Relaxed structures: Fm-3m Au(111) on R-3m NaErS2(0001)

7 cells of Au(111) on 4 of NaErS2(0001), with [12-3] along [1-210]; the film is strained by +1.8% and +1.8% in the plane and −2.3% along its normal. The learned potential PET-MAD placed the film on the substrate, for up to three pairs of terminations. DFT then relaxed up to 6 Å on each side of the interface, with the rest of the substrate held and the rest of the film rigid, and the same atoms of each slab alone.

The interface (Au35Er12Na12S24), relaxed in r2SCAN+rVV10:
83
Lattice="-7.828 0 0 3.914 -6.7792 0 0 0 44.8" pbc="T T F"
Na -1.984 -3.405 6.956
Na -3.941 -0.015 6.956
S -0.007 -4.523 8.321
S -1.964 -1.134 8.321
S -3.913 -4.517 8.375
S -5.87 -1.127 8.375
Er -1.98 -5.661 9.905
Er 1.971 -5.643 9.856
Er -3.937 -2.271 9.905
Er 0.014 -2.253 9.856
S 0.017 -6.767 11.407
S -1.94 -3.377 11.407
S 1.937 -3.4 11.412
S -0.02 -0.01 11.412
Na -3.914 -4.519 13.191
Na 0 -4.519 13.191
Na -5.871 -1.13 13.191
Na -1.957 -1.13 13.191
S -1.957 -5.649 14.966
S 1.957 -5.649 14.966
S -3.914 -2.26 14.966
S 0 -2.26 14.966
Er -1.957 -3.39 16.463
Er 1.957 -3.39 16.463
Er -3.914 0 16.463
Er 0 0 16.463
S -3.914 -4.519 17.96
S 0 -4.519 17.96
S -5.871 -1.13 17.96
S -1.957 -1.13 17.96
Na -1.957 -5.649 19.736
Na 1.957 -5.649 19.736
Na -3.914 -2.26 19.736
Na 0 -2.26 19.736
S -3.903 -6.774 21.52
S -5.859 -3.385 21.523
S -1.962 -3.395 21.53
S -3.921 -0.004 21.532
Er -3.928 -4.533 23.046
Er 0.022 -4.508 23.027
Er -5.891 -1.142 23.049
Er -1.935 -1.119 23.021
S -1.954 -5.655 24.524
S 1.97 -5.644 24.518
S -3.919 -2.264 24.514
S 0.002 -2.257 24.516
Na -3.872 -0.007 25.948
Na -1.964 -3.379 25.956
Au 1.679 -5.217 28.391
Au -5.545 -2.242 28.409
Au 0.005 -0.349 28.402
Au -1.162 -6.095 28.5
Au -3.394 -4.223 28.485
Au -0.465 -3.242 28.487
Au -2.755 -1.35 28.47
Au -2.822 -5.839 30.795
Au 0.021 -4.877 30.79
Au -5.06 -3.89 30.769
Au -2.22 -2.948 30.791
Au 0.578 -1.939 30.778
Au -4.464 -0.999 30.776
Au -1.671 -0.025 30.769
Au 0.552 -6.499 33.075
Au -4.481 -5.531 33.075
Au -1.685 -4.562 33.075
Au 1.111 -3.594 33.075
Au -3.921 -2.625 33.075
Au -1.126 -1.657 33.075
Au -6.158 -0.688 33.075
Au -1.125 -6.178 35.384
Au 1.67 -5.21 35.384
Au -3.362 -4.241 35.384
Au -0.566 -3.273 35.384
Au -5.599 -2.304 35.384
Au -2.803 -1.336 35.384
Au -0.007 -0.367 35.384
Au -2.801 -5.851 37.745
Au -0.005 -4.883 37.745
Au -5.038 -3.914 37.745
Au -2.242 -2.946 37.745
Au 0.554 -1.977 37.745
Au -4.479 -1.009 37.745
Au -1.683 -0.041 37.745

The strained slab of Fm-3m Au(111) alone (Au35), relaxed in r2SCAN+rVV10:
35
Lattice="-7.828 0 0 3.914 -6.7792 0 0 0 22.4" pbc="T T F"
Au -1.094 -6.136 6.578
Au 1.703 -5.168 6.578
Au -3.33 -4.2 6.578
Au -0.533 -3.231 6.578
Au -5.566 -2.263 6.578
Au -2.771 -1.294 6.578
Au 0.025 -0.326 6.578
Au -2.776 -5.816 8.903
Au 0.02 -4.848 8.903
Au -5.013 -3.879 8.904
Au -2.218 -2.911 8.903
Au 0.578 -1.942 8.904
Au -4.454 -0.974 8.903
Au -1.658 -0.005 8.903
Au 0.573 -6.468 11.198
Au -4.46 -5.499 11.198
Au -1.664 -4.531 11.198
Au 1.132 -3.562 11.198
Au -3.9 -2.594 11.198
Au -1.105 -1.625 11.198
Au -6.137 -0.657 11.198
Au -1.104 -6.147 13.507
Au 1.691 -5.178 13.507
Au -3.341 -4.21 13.507
Au -0.545 -3.241 13.507
Au -5.577 -2.273 13.507
Au -2.782 -1.304 13.507
Au 0.014 -0.336 13.507
Au -2.78 -5.82 15.868
Au 0.016 -4.851 15.868
Au -5.017 -3.883 15.868
Au -2.221 -2.914 15.868
Au 0.575 -1.946 15.868
Au -4.458 -0.978 15.868
Au -1.662 -0.009 15.868
